Relaxed structures: AlAu on amorphous ZrO2

The learned potential PET-MAD made the oxide and the electrode by melting and quenching. DFT then relaxed the atoms toward forces of 0.1 eV/Å.

A periodic stack of oxide and electrode (Al36Au36O84Zr42), relaxed in r2SCAN:
198
Lattice="10.5 0 0 0 10.5 0 0 0 26.8458" pbc="T T T"
Zr 3.531 2.416 0.022
Zr 1.167 5.855 0.26
Zr 9.541 9.192 0.517
O 8.098 7.582 0.599
Zr 6.926 0.728 0.927
Zr 10.214 2.29 0.85
O 4.853 7.901 0.92
O 3.437 0.356 1.059
O 5.388 2.413 1.116
O 0.317 0.263 1.238
O 0.607 4.107 1.173
O 0.298 7.57 1.22
O 8.15 2.525 1.278
Zr 6.822 4.161 1.478
O 5.002 5.445 1.677
O 8.008 9.641 1.835
O 2.872 2.686 1.999
O 2.267 5.918 2.143
O 2.65 8.628 2.148
O 7.836 5.598 2.305
Zr 1.955 10.495 2.46
Zr 4.108 7.071 2.636
Zr 7.603 7.544 2.586
O 6.144 0.676 2.904
O 0.185 2.361 3.001
Zr 4.599 2.231 3.172
Zr 1.611 3.937 3.184
Zr 0.996 7.412 3.224
O 6.211 3.591 3.437
O 5.82 7.606 3.651
O 9.274 7.57 3.717
O 0.788 9.444 3.795
O 3.159 0.746 3.948
O 0.444 5.504 3.904
O 9.015 0.442 4.219
O 3.486 3.809 4.22
O 2.869 7.224 4.339
Zr 6.963 0.395 4.761
Zr 9.877 2.197 4.974
O 8.933 4.059 4.964
O 5.278 1.756 5.118
O 1.272 3.127 5.212
Zr 9.418 5.986 5.227
Zr 6.811 3.808 5.31
O 7.324 6.024 5.322
O 7.854 9.022 5.408
Zr 9.893 9.435 5.378
O 0.47 7.543 5.544
O 7.769 2.031 5.674
O 5.462 9.642 5.691
Zr 3.784 0.21 5.791
Zr 6.323 7.71 6.004
Zr 3.044 3.582 6.215
O 0.066 0.709 6.281
Zr 2.461 7.356 6.261
O 5.16 4.323 6.38
O 2.601 9.304 6.489
O 4.473 6.927 6.637
O 2.103 5.325 6.822
O 3.369 1.693 7.087
Al 5.054 5.541 7.724
Al 10.287 0.9 8.086
Au 9.529 6.358 8.092
Au 9.326 3.435 8.219
Al 1.083 4.974 8.318
Au 9.09 9.171 8.339
Au 6.916 7.021 8.678
Al 3.338 1.524 8.913
Au 7.823 1.131 9.03
Au 1.227 2.651 9.22
Au 3.871 4.049 9.415
Al 6.724 9.461 9.603
Al 0.286 7.966 9.916
Au 1.484 10.364 9.891
Au 4.36 10.09 10.054
Al 6.03 5.149 10.25
Al 5.569 1.891 10.446
Au 1.877 6.064 10.53
Al 8.994 5.562 10.642
Au 7.726 3.337 10.713
Au 5.372 7.61 11.045
Au 8.405 8.007 11.059
Al 2.795 8.33 11.066
Al 2.665 3.125 11.509
Au 0.118 3.923 11.745
Au 4.239 5.138 12.171
Au 0.209 9.189 12.234
Au 4.035 1.174 12.646
Al 6.748 9.161 12.624
Au 1.172 1.522 12.835
Al 6.213 3.613 12.836
Au 6.812 1.126 13.001
Al 9.106 2.224 13.025
Al 1.79 5.481 13.002
Au 8.374 4.906 13.442
Al 6.285 6.408 13.355
Al 9 7.552 13.517
Au 4.104 8.039 13.541
Al 2.298 9.768 13.568
Al 4.03 4.343 14.625
Al 5.038 10.201 14.738
Au 0.176 6.142 14.797
Al 8.115 0.171 15.049
Al 2.774 1.564 15.067
Au 1.639 3.714 15.074
Au 6.988 8.34 15.096
Au 0.301 9.188 15.088
Au 10.26 1.44 15.238
Al 2.415 7.241 15.23
Au 5.34 2.288 15.397
Al 9.591 3.921 15.543
Al 6.829 4.389 15.54
Au 5.057 6.318 15.794
Al 9.157 7.711 16.393
Au 8.019 2.402 16.746
Al 2.012 9.294 17.001
Au 3.83 0.421 17.083
Al 5.082 8.606 17.23
Au 6.681 0.057 17.366
Al 1.717 4.867 17.403
Al 7.077 6.252 17.492
Au 9.62 5.519 17.616
Au 3.11 7.093 17.771
Au 3.357 2.997 17.934
Al 5.896 2.47 18.104
Au 0.137 2.852 18.142
Al 4.592 5.152 18.23
Au 10.235 9.434 18.192
Al 0.783 7.18 18.499
Al 7.736 8.621 18.581
Al 1.496 0.905 18.698
Al 8.849 0.981 18.757
O 6.49 2.985 19.774
O 4.722 5.265 20.108
O 7.249 8.269 20.342
O 5.48 0.121 20.429
O 0.926 7.143 20.385
O 8.237 1.182 20.521
O 8.376 5.08 20.492
Zr 6.647 6.252 20.505
O 1.563 0.53 20.558
O 3.518 2 20.702
O 1.917 4.735 20.786
Zr 10.435 5.298 20.762
Zr 3.159 6.571 20.913
Zr 0.713 9.174 20.893
Zr 4.964 3.328 21.072
O 2.861 8.717 21.109
Zr 8.145 3.141 21.247
O 10.26 3.243 21.224
Zr 3.741 0.024 21.363
Zr 7.11 10.126 21.386
O 9.297 9.381 21.53
Zr 1.811 2.785 21.666
O 5.144 7.116 21.715
O 6.477 4.547 22.051
O 3.522 3.861 22.424
O 5.836 2.203 22.679
O 10.164 5.724 22.669
O 5.348 9.868 22.868
O 2.749 0.964 22.972
O 2.795 6.492 22.976
O 0.778 8.666 23.038
O 8.52 3.066 23.275
O 7.766 0.17 23.406
Zr 9.286 9.185 23.524
Zr 5.472 7.774 23.608
O 7.569 7.957 23.555
O 1.298 3.273 23.664
O 10.279 0.455 24.128
Zr 6.344 4.003 24.134
Zr 2.992 4.563 24.209
Zr 9.989 4.603 24.337
O 7.945 5.244 24.342
O 4.877 5.551 24.328
Zr 5.346 0.979 24.352
Zr 1.987 7.714 24.4
O 3.858 8.574 24.534
Zr 1.692 0.815 24.718
Zr 8.661 1.587 24.71
O 4.407 2.971 24.861
O 1.334 5.704 24.923
O 6.776 2.172 25.231
O 9.523 8.388 25.431
O 3.666 0.71 25.47
Zr 8.049 6.876 25.568
O 6.048 7.361 25.554
O 9.722 2.97 25.721
O 1.745 9.504 25.653
O 9.745 5.718 26.091
O 5.804 10.347 26.314
O 1.576 2.006 26.36
O 3.16 4.535 26.433
O 6.45 4.812 26.418
O 2.802 7.174 26.37
O 8.686 0.469 26.522
Zr 4.768 6.067 26.577
Zr 3.749 9.298 26.644

A periodic stack of oxide and electrode (Al36Au36O84Zr42), relaxed in r2SCAN:
198
Lattice="10.5 0 0 0 10.5 0 0 0 27.2162" pbc="T T T"
O 8.556 6.936 0.111
Zr 7.062 5.398 0.32
O 8.144 9.496 0.293
Zr 2.192 3.147 0.432
O 2.752 1.184 0.848
Zr 9.344 3.012 0.794
O 5.407 1.199 0.956
O 0.503 4.464 1.196
O 0.442 1.952 1.295
O 3.392 6.676 1.288
O 8.008 1.619 1.564
O 0.442 6.995 1.623
Zr 9.348 8.463 1.593
Zr 2.416 8.548 1.669
O 8.29 4.452 1.861
O 0.704 9.555 1.902
O 3.453 3.518 1.959
O 5.924 5.351 2.074
Zr 4.088 1.591 2.538
O 3.733 9.883 2.467
O 8.255 7.381 2.884
Zr 0.352 0.746 3.017
Zr 4.028 5.785 3.05
O 8.944 9.929 3.015
Zr 0.381 5.52 3.069
O 5.865 2.315 3.391
O 6.296 9.919 3.543
Zr 7.606 1.119 3.56
O 2.143 1.44 3.595
Zr 7.221 4.756 3.625
O 2.828 7.743 3.586
O 2.142 5.136 3.748
O 9.511 2.065 3.765
O 5.249 7.229 3.998
Zr 4.456 9.169 4.257
O 9.442 4.808 4.396
O 0.193 7.141 4.426
Zr 7.575 8.57 4.405
O 5.211 4.635 4.465
O 4.324 0.931 4.742
O 7.497 3.01 4.967
O 0.499 0.146 5.141
O 7.392 6.198 5.128
O 8.13 0.053 5.319
Zr 5.436 2.702 5.509
Zr 1.863 7.551 5.511
Zr 2.39 0.982 5.619
O 2.923 9.413 5.589
Zr 9.516 2.932 5.743
O 1.04 3.007 5.745
O 3.422 6.182 5.915
Zr 9.413 6.27 6.001
O 8.806 8.221 6.017
O 5.884 8.513 5.968
Zr 5.499 6.283 6.07
O 3.514 2.742 6.373
O 0.878 5.858 6.49
Zr 2.247 4.439 6.571
Zr 9.699 10.001 6.594
O 5.84 4.337 6.805
O 0.754 8.441 7.024
O 9.107 4.484 7.079
O 9.442 1.554 7.195
Al 5.914 8.977 7.725
Au 5.803 1.016 8.084
Al 3.657 2.307 8.282
Au 1.78 0.526 8.541
Al 5.887 4.258 8.589
Au 6.878 6.694 8.727
Al 1.447 8.405 8.736
Al 8.777 4.859 8.848
Al 9.83 1.512 8.978
Au 4.103 7.556 8.962
Au 7.92 9.796 9.027
Au 1.375 3.232 9.119
Au 3.555 4.824 9.078
Al 3.922 9.957 9.445
Au 7.532 2.691 9.644
Au 0.65 5.996 9.612
Al 9.156 7.51 9.768
Au 10.352 9.747 10.277
Al 5.874 1.068 10.764
Au 3.38 1.536 10.937
Al 6.355 8.492 10.856
Au 9.859 3.355 10.952
Al 2.821 6.214 11.098
Al 6.8 4.094 11.528
Al 1.956 9.979 11.662
Au 4.197 4.035 11.834
Au 7.818 6.456 11.788
Au 4.045 8.432 11.88
Au 7.697 10.41 12.035
Al 1.658 3.131 12.087
Al 10.264 5.65 12.059
Al 10 1.088 12.163
Al 5.337 6.233 12.51
Al 9.459 8.493 12.492
Au 1.317 7.603 12.615
Au 8.102 2.539 13.269
Au 1.411 0.837 13.802
Al 5.572 2.981 13.81
Al 7.63 5.007 14.069
Au 7.417 8.364 14.132
Al 5.02 9.233 14.108
Al 3.357 7.088 14.21
Au 2.898 3.224 14.382
Al 0.689 4.711 14.424
Al 7.115 0.538 14.555
Au 5.027 5.219 14.934
Au 4.552 1.031 14.994
Al 9.938 1.602 15.326
Al 9.208 7.046 15.265
Au 1.19 7.028 15.511
Al 0.528 9.531 15.586
Au 9.098 3.915 15.903
Au 3.105 9.098 15.946
Al 6.147 7.18 16.054
Al 2.765 5.118 16.206
Al 2.315 1.047 16.323
Au 8.672 10.193 16.425
Al 6.595 4.135 16.643
Au 1.186 3.204 16.783
Au 5.808 9.53 16.992
Au 6.829 1.699 17.193
Au 8.119 6.085 17.41
Au 10.165 8.008 17.796
Au 4.675 5.239 17.928
Al 0.093 5.163 18.051
Au 2.234 6.784 18.246
Al 7.676 8.458 18.225
Al 3.946 8.635 18.435
Au 1.688 9.829 18.62
Au 3.211 1.556 18.933
Al 5.395 2.916 18.87
Al 2.558 4.033 19.018
O 0.819 4.441 19.652
O 7.336 8.512 19.931
O 4.242 8.516 20.192
O 5.891 2.986 20.615
Zr 10.337 8.206 20.569
O 3.286 4.327 20.717
O 8.801 3.525 20.89
Zr 3.029 6.407 21.017
O 1.705 8.011 21.382
Zr 6.076 8.49 21.4
Zr 10.451 4.353 21.532
O 9.844 6.42 21.514
Zr 2.801 9.794 21.477
O 9.778 9.807 21.472
Zr 4.083 2.687 21.652
O 2.593 1.312 21.938
O 4.67 6.793 22.063
Zr 7.327 3.169 22.173
O 4.579 9.806 22.335
O 7.207 7.036 22.392
O 7.073 9.985 22.45
O 1.835 5.546 22.456
O 5.519 1.951 23.031
O 0.636 3.104 22.989
O 8.334 1.88 23.34
O 6.195 4.401 23.343
O 8.947 4.455 23.342
Zr 8.962 10.357 23.26
Zr 8.91 6.511 23.429
O 1.767 9.821 23.358
O 3.302 3.292 23.582
Zr 5.706 6.372 23.78
O 9.666 8.4 23.809
Zr 1.884 1.446 23.866
Zr 5.696 10.437 24.013
O 10.465 0.913 24.366
Zr 2.158 4.937 24.365
O 5.58 8.31 24.421
O 2.683 7.151 24.647
Zr 1.06 8.278 24.628
Zr 9.678 2.944 24.693
O 0.245 6.128 24.701
O 3.594 0.563 24.75
Zr 5.113 3.24 24.915
O 7.516 6.56 24.912
O 7.675 10.008 24.925
O 4.278 5.331 24.952
O 5.916 1.454 25.538
O 1.146 3.131 25.462
Zr 7.139 8.3 26.075
O 8.732 1.963 26.31
O 3.693 2.785 26.312
O 6.374 4.059 26.338
O 9.293 4.435 26.406
O 2.13 5.396 26.536
Zr 3.716 6.888 26.477
O 0.509 8.091 26.501
O 5.72 9.714 26.538
Zr 4.088 0.497 26.728
Zr 0.091 6.024 26.881
O 5.739 6.896 26.888
O 3.2 8.866 26.989
Zr 7.193 0.774 27.065

A periodic stack of oxide and electrode (Al36Au36O84Zr42), relaxed in r2SCAN:
198
Lattice="10.5 0 0 0 10.5 0 0 0 26.8306" pbc="T T T"
O 5.521 5.323 0.125
Zr 7.504 9.518 0.094
O 2.719 2.114 0.167
Zr 3.794 4.014 0.225
O 5.235 2.345 0.254
O 9.221 3.262 0.44
Zr 7.284 2.164 0.489
O 1.487 8.127 0.697
O 9.471 8.899 0.896
O 0.645 0.762 1.057
O 5.9 0.079 1.193
O 2.775 5.578 1.162
O 7.895 5.892 1.175
O 8.324 0.585 1.426
Zr 5.781 6.735 1.533
O 3.259 10.338 1.472
O 0.019 5.84 1.72
O 1.048 3.344 1.827
O 4.404 8.133 1.965
O 7.165 8.249 2.009
Zr 2.38 1.628 2.314
O 7.236 3.116 2.356
O 3.774 3.458 2.387
Zr 9.38 3.951 2.425
Zr 9.115 7.253 2.405
Zr 2.292 8.664 2.458
Zr 9.799 0.098 2.651
Zr 2.089 4.846 3.019
Zr 5.296 9.8 3.062
O 0.069 8.587 3.233
O 9.792 2.08 3.347
O 5.659 5.932 3.284
O 1.557 10.495 3.327
O 4.097 1.043 3.49
Zr 5.57 2.626 3.485
O 2.162 6.894 3.544
O 8.462 5.428 3.554
O 6.461 0.86 4.069
O 0.279 4.504 4.149
O 2.023 2.405 4.26
O 3.6 9.044 4.271
O 8.909 10.208 4.491
O 8.733 7.504 4.612
O 6.307 8.841 4.613
Zr 6.685 6.807 4.728
O 3.071 5.013 4.89
Zr 2.638 0.244 5.196
Zr 0.195 2.436 5.246
O 5.58 3.491 5.194
Zr 9.376 5.45 5.441
Zr 3.109 7.064 5.365
Zr 10.172 8.904 5.557
O 0.641 0.502 5.739
Zr 7.271 10.411 5.75
O 9.007 3.463 5.868
O 5.03 6.808 5.949
O 7.427 5.509 6.094
O 1.828 8.726 6.088
O 3.66 1.592 6.207
Zr 3.469 3.56 6.309
O 10.293 6.942 6.52
O 1.371 3.341 6.709
O 7.177 1.606 6.754
Zr 6.999 3.546 6.939
O 8.915 9.55 7.019
O 5.02 3.717 7.639
Al 5.019 7.049 7.765
Al 2.568 8.749 7.838
Au 5.328 9.521 7.849
Au 2.663 6.101 8.146
Al 0.154 6.467 8.229
Al 0.965 3.706 8.425
Au 3.285 0.612 8.455
Al 9.253 9.749 8.842
Au 0.617 0.988 9.065
Au 9.186 4.487 9.096
Al 4.651 4.546 9.211
Au 6.736 5.971 9.212
Al 6.737 8.484 9.624
Au 1.067 8.42 9.769
Au 2.772 2.798 9.935
Al 9.159 2.059 10.034
Au 9.006 7.414 9.977
Al 5.109 1.359 10.233
Au 6.754 3.279 10.341
Au 7.514 0.254 10.557
Al 2.424 10.362 10.753
Au 2.77 5.326 11.116
Al 0.27 5.857 11.139
Al 3.159 7.753 11.118
Au 4.998 9.466 11.277
Al 7.931 5.526 11.645
Au 5.405 6.288 11.883
Au 9.876 3.581 11.991
Al 4.772 3.681 12.079
Al 1.822 3.259 12.448
Al 9.184 10.152 12.364
Au 3.653 1.314 12.479
Au 0.821 0.833 12.587
Al 6.869 8.198 12.624
Al 6.535 1.093 12.845
Au 9.341 7.505 12.875
Au 7.209 3.649 13.296
Al 1.962 6.327 13.453
Au 3.288 8.574 13.565
Al 0.846 8.999 13.802
Al 9.42 4.852 14.243
Au 3.315 4.339 14.275
Al 5.537 5.663 14.335
Au 7.773 9.901 14.431
Au 5.167 2.245 14.617
Au 0.503 2.843 14.832
Au 5.634 8.192 14.994
Al 2.259 0.774 15.057
Al 9.937 0.499 15.275
Au 0.157 6.797 15.26
Al 8.154 7.479 15.441
Au 7.469 5.037 15.854
Al 3.107 7.699 15.967
Al 5.948 0.299 16.118
Al 8.977 2.862 16.52
Au 1.042 9.244 16.497
Al 4.478 4.315 16.729
Au 2.194 5.411 16.651
Au 3.772 1.604 16.946
Au 6.448 2.753 17.085
Au 8.218 0.524 17.214
Al 1.711 2.98 17.166
Al 5.917 6.72 17.187
Au 4.51 9.155 17.512
Al 0.586 7.002 17.847
Au 10.183 4.54 17.945
Al 2.137 0.179 18.245
Au 8.451 7.063 18.209
Al 6.972 9.158 18.349
Al 9.804 9.447 18.372
Al 7.723 4.556 18.486
Au 0.018 1.599 18.556
Zr 3.597 6.674 19.001
O 1.551 6.928 19.462
O 4.222 5.035 19.904
O 5.058 1.809 20.029
O 2.51 10.238 20.017
O 7.145 4.315 20.148
Zr 4.638 10.38 20.061
O 10.061 9.008 20.207
O 6.628 9.556 20.17
O 4.235 7.983 20.5
Zr 5.292 3.605 20.768
Zr 0.519 6.638 21.183
O 6.988 6.883 21.242
Zr 8.2 8.75 21.237
O 9.771 4.835 21.303
Zr 0.897 10.149 21.302
O 1.372 1.746 21.51
Zr 7.933 5.286 21.971
O 4.392 0.172 22.121
Zr 5.205 7.405 22.093
Zr 0.432 3.356 22.213
O 1.549 5.229 22.25
O 1.437 8.143 22.151
O 9.326 7.258 22.368
O 9.342 10.248 22.373
O 4.177 3.074 22.49
O 6.561 3.887 22.535
O 4.4 5.777 22.73
O 6.903 8.802 22.937
Zr 2.948 1.498 23
O 1.745 10.358 23.188
O 9.444 2.678 23.262
O 6.864 1.219 23.422
O 4.249 8.47 23.573
O 1.806 3.07 23.732
Zr 2.954 4.9 23.796
Zr 5.587 10.104 23.772
Zr 8.847 0.891 24.029
O 7.765 5.867 23.987
Zr 5.796 2.907 24.1
Zr 2.301 8.517 24.08
Zr 8.99 7.54 24.493
O 4.365 1.251 24.566
O 2.511 6.527 24.915
O 4.281 3.989 25.041
O 0.496 8.025 25.074
O 9.019 9.511 25.172
O 0.007 1.141 25.388
O 7.131 3.496 25.532
O 5.545 9.623 25.73
O 2.433 9.835 25.661
O 7.581 0.846 25.828
O 9.681 5.991 25.764
O 7.451 7.576 25.954
O 1.643 4.331 26.061
Zr 7.629 5.41 26.09
Zr 0.406 9.755 26.354
Zr 1.098 6.303 26.601
Zr 4.248 0.457 26.668
Zr 0.656 2.629 26.651

A periodic stack of oxide and electrode (Al36Au36O84Zr42), relaxed in r2SCAN:
198
Lattice="10.5 0 0 0 10.5 0 0 0 26.3356" pbc="T T T"
Zr 7.56 5.201 -0.001
Zr 6.49 1.696 0.093
O 8.423 2.773 0.098
Zr 3.956 6.331 0.057
O 7.964 10.447 0.217
Zr 3.831 9.78 0.365
O 2.144 5.713 0.605
O 10.21 1.029 1.21
O 8.043 7.09 1.176
O 0.067 3.656 1.272
O 3.272 8.005 1.318
O 10.337 8.844 1.351
O 4.85 0.969 1.49
O 2.427 0.175 1.584
O 5.618 8.931 1.611
O 2.758 3.353 1.714
O 4.992 5.99 1.921
O 0.034 6.368 1.905
O 7.652 4.415 1.953
O 7.174 1.626 2.161
Zr 8.982 2.607 2.155
Zr 1.434 4.806 2.274
Zr 0.613 10.361 2.565
Zr 3.353 1.829 2.689
Zr 9.148 7.468 2.903
Zr 6.291 10.415 2.931
Zr 4.128 7.539 3.101
O 8.038 9.317 3.155
Zr 6.249 4.898 3.274
O 2.597 6.153 3.506
O 9.714 1.142 3.619
O 4.778 3.415 3.711
O 1.793 1.095 3.891
O 9.698 3.708 3.857
O 7.612 6.358 4.032
O 10.467 8.937 4.099
O 4.663 0.807 4.169
O 5.442 8.8 4.248
O 1.895 3.704 4.255
O 5.007 6.129 4.605
O 2.822 8.61 4.627
O 10.124 6.385 4.71
O 7.152 0.791 4.813
Zr 0.38 2.333 4.881
O 7.128 3.77 4.876
Zr 3.353 4.838 5.022
Zr 8.792 10.135 5.011
Zr 5.737 2.275 5.286
Zr 1.129 7.606 5.373
Zr 8.879 4.942 5.479
Zr 6.473 7.388 5.746
Zr 4.23 9.74 5.695
O 7.974 8.614 5.92
O 10.154 0.738 6.109
O 2.284 6.028 6.247
O 4.362 3.548 6.277
O 10.074 3.517 6.411
O 7.383 5.844 6.739
O 5.119 0.834 6.782
O 5.066 8.382 6.758
Al 0.264 0.298 7.734
Al 4.055 3.445 8.037
Al 1.957 6.198 8.024
Au 0.59 8.33 8.027
Al 10.496 3.33 8.185
Au 2.307 1.569 8.306
Al 5.205 1.03 8.587
Al 7.223 5.629 8.551
Au 9.962 5.678 8.875
Au 4.642 5.687 9.061
Au 6.149 3.284 9.383
Au 2.083 4.145 9.386
Au 9.422 1.553 9.591
Au 3.094 7.802 9.646
Al 9.566 9.487 9.813
Al 1.976 10.014 9.784
Au 7.109 10.071 9.775
Al 5.657 7.794 10.142
Al 8.529 3.888 10.213
Au 8.107 7.374 10.152
Au 4.427 10.084 10.511
Al 0.509 7.394 10.725
Al 5.951 1.563 11.245
Al 3.684 4.59 11.374
Al 0.965 4.692 11.538
Au 6.225 5.127 11.612
Au 0.569 0.392 11.796
Al 8.294 0.436 11.962
Au 9.171 5.633 12.11
Al 3.057 0.663 12.313
Au 9.407 2.675 12.42
Au 2.458 6.719 12.359
Au 9.21 8.587 12.469
Au 6.327 8.912 12.599
Au 4.539 2.748 12.922
Al 4.98 6.826 13.047
Al 1.229 8.824 13.147
Au 1.75 2.861 13.246
Al 7.614 4.149 13.616
Au 6.806 1.391 13.931
Au 3.598 9.018 13.859
Al 2.884 4.877 14.198
Al 10.47 4.508 14.266
Al 0.103 1.228 14.435
Al 9.232 6.912 14.486
Au 5.417 4.88 14.739
Al 7.83 9.688 14.719
Al 4.321 0.875 14.815
Au 10.306 9.235 15.185
Au 1.267 6.521 15.261
Au 6.523 7.58 15.281
Au 8.926 2.828 15.437
Al 4.009 6.881 15.812
Au 2.441 2.009 16.054
Al 7.649 5.338 16.098
Al 2.087 9.949 16.227
Al 6.3 0.801 16.605
Al 4.242 3.559 16.615
Au 4.492 9.356 16.573
Au 6.592 3.271 17.131
Au 0.116 1.006 17.164
Au 8.919 7.283 17.166
Au 8.249 9.925 17.544
Au 2.76 5.368 17.648
Al 1.21 3.221 17.967
Au 9.339 4.301 17.977
Al 2.798 7.941 18.031
Al 6.297 8.33 17.95
Al 0.239 9.062 18.018
Al 8.446 1.896 18.115
Al 0.47 6.26 18.142
Au 5.789 5.827 18.23
O 1.308 2.684 19.749
O 7.746 1.858 19.83
O 5.952 8.691 19.786
O 0.551 9.323 19.798
O 3.141 7.931 19.866
O 0.417 6.353 19.988
O 2.854 0.693 20.085
Zr 6.844 3.679 20.071
Zr 7.275 10.38 20.236
O 5.423 0.604 20.27
O 4.804 3.798 20.392
Zr 3.803 5.849 20.353
Zr 0.816 0.727 20.606
Zr 0.287 4.334 20.583
Zr 7.056 7.063 20.646
O 8.025 5.265 20.751
Zr 4.064 9.729 20.848
O 8.286 8.631 20.988
Zr 3.368 2.478 21.063
Zr 1.056 7.89 21.146
O 2.378 4.549 21.163
O 9.471 0.471 21.434
O 9.368 3.238 21.457
O 5.359 6.389 21.648
O 2.132 9.555 21.987
O 1.611 1.873 22.22
O 7.078 0.071 22.349
O 6.898 3.326 22.252
O 2.608 6.922 22.256
O 4.14 1.031 22.446
O 0.151 5.255 22.52
Zr 8.434 1.736 22.732
O 4.719 8.849 22.686
Zr 8.567 4.867 22.796
O 7.685 6.939 22.754
O 0.05 8.27 22.819
O 3.644 3.467 23
Zr 8.639 8.948 23.05
Zr 2.18 5.147 23.327
Zr 5.681 7.068 23.699
Zr 5.42 0.082 23.756
O 9.182 3.229 23.947
Zr 2.307 8.542 23.882
O 9.152 0.198 24.034
Zr 5.492 3.541 24.047
Zr 2.544 1.818 24.089
O 7.009 5.029 24.212
O 6.778 8.782 24.239
O 6.769 1.743 24.291
O 4.262 5.501 24.396
O 1.584 6.663 24.648
O 1.641 3.719 24.677
O 3.171 10.34 24.692
O 4.417 2.038 25.012
O 0.755 1.396 25.158
O 3.995 7.996 25.15
O 9.096 8.297 25.31
O 1.105 8.985 25.486
Zr 10.36 3.232 25.605
O 9.513 5.408 25.632
O 6.147 6.741 25.822
O 5.606 10.284 25.777
Zr 9.99 10.29 25.871
O 5.982 3.732 26.148
Zr 0.204 7.12 26.226
Zr 7.158 8.627 26.333
